Relaxed crystal structures

RbNaMn2As2 (P4/nmm), relaxed in r2SCAN:
{"group": "P4/nmm", "origin": 2, "cell": {"a": 4.293, "c": 15.45}, "sites": [["Mn", "4f", 0.75, 0.25, 0.2243], ["As", "2c", 0.25, 0.25, 0.3177], ["As", "2c", 0.25, 0.25, 0.8697], ["Rb", "2c", 0.25, 0.25, 0.5829], ["Na", "2c", 0.25, 0.25, 0.0647]]}

RbNaMn2P2 (P4/nmm), relaxed in r2SCAN:
{"group": "P4/nmm", "origin": 2, "cell": {"a": 4.153, "c": 15.204}, "sites": [["Mn", "4f", 0.75, 0.25, 0.2214], ["P", "2c", 0.25, 0.25, 0.3101], ["P", "2c", 0.25, 0.25, 0.8679], ["Rb", "2c", 0.25, 0.25, 0.5855], ["Na", "2c", 0.25, 0.25, 0.0622]]}

RbNa2Mn3P3 (P4/nmm), relaxed in r2SCAN:
{"group": "P4/nmm", "origin": 2, "cell": {"a": 4.12, "c": 22.119}, "sites": [["Mn", "2a", 0.75, 0.25, 0], ["Mn", "4f", 0.75, 0.25, 0.3056], ["P", "2c", 0.25, 0.25, 0.0618], ["P", "2c", 0.25, 0.25, 0.7563], ["P", "2c", 0.25, 0.25, 0.367], ["Rb", "2c", 0.25, 0.25, 0.5606], ["Na", "2c", 0.25, 0.25, 0.1957], ["Na", "2c", 0.25, 0.25, 0.8902]]}

RbNaMn2N2 (P4/nmm), relaxed in r2SCAN:
{"group": "P4/nmm", "origin": 2, "cell": {"a": 3.933, "c": 15.519}, "sites": [["Mn", "4f", 0.75, 0.25, 0.1597], ["N", "2c", 0.25, 0.25, 0.1617], ["N", "2c", 0.25, 0.25, 0.8377], ["Rb", "2c", 0.25, 0.25, 0.644], ["Na", "2c", 0.25, 0.25, -0.0007]]}

RbNaMn2P2 (P4mm), relaxed in r2SCAN:
{"group": "P4mm", "cell": {"a": 4.123, "c": 8.145}, "sites": [["Mn", "2c", 0.5, 0, 0], ["P", "1a", 0, 0, 0.1623], ["P", "1b", 0.5, 0.5, 0.826], ["Rb", "1b", 0.5, 0.5, 0.3763], ["Na", "1a", 0, 0, 0.7205]]}

RbNa2Mn3P3 (P4/nmm), relaxed in r2SCAN:
{"group": "P4/nmm", "origin": 2, "cell": {"a": 4.102, "c": 22.949}, "sites": [["Mn", "2a", 0.75, 0.25, 0], ["Mn", "4f", 0.75, 0.25, 0.3524], ["P", "2c", 0.25, 0.25, 0.0588], ["P", "2c", 0.25, 0.25, 0.7081], ["P", "2c", 0.25, 0.25, 0.4122], ["Rb", "2c", 0.25, 0.25, 0.869], ["Na", "2c", 0.25, 0.25, 0.2489], ["Na", "2c", 0.25, 0.25, 0.5416]]}

Rb3Mo2Cl9 (R3m), relaxed in r2SCAN:
{"group": "R3m", "cell": {"a": 7.159, "c": 26.119}, "sites": [["Mo", "3a", 0, 0, 0.0507], ["Mo", "3a", 0, 0, 0.9443], ["Rb", "3a", 0, 0, 0.3293], ["Rb", "3a", 0, 0, 0.7831], ["Rb", "3a", 0, 0, 0.541], ["Cl", "9b", 0.8324, 0.1676, -0.0027], ["Cl", "9b", 0.1622, 0.8378, 0.1011], ["Cl", "9b", 0.1591, 0.8409, 0.8919]]}

Rb3Mo2Cl9 (R3m), relaxed in r2SCAN:
{"group": "R3m", "cell": {"a": 7.106, "c": 27.324}, "sites": [["Mo", "3a", 0, 0, 0.0572], ["Mo", "3a", 0, 0, 0.9359], ["Rb", "3a", 0, 0, 0.3285], ["Rb", "3a", 0, 0, 0.7839], ["Rb", "3a", 0, 0, 0.5387], ["Cl", "9b", 0.8431, 0.1569, -0.0035], ["Cl", "9b", 0.1659, 0.8341, 0.1024], ["Cl", "9b", 0.1624, 0.8376, 0.8883]]}

RbNaCo2O4 (I-4), relaxed in r2SCAN:
{"group": "I-4", "cell": {"a": 5.478, "c": 7.695}, "sites": [["Co", "2a", 0, 0, 0], ["Co", "2c", 0, 0.5, 0.25], ["Rb", "2b", 0, 0, 0.5], ["Na", "2d", 0, 0.5, 0.75], ["O", "8g", 0.1365, 0.2256, 0.1477]]}
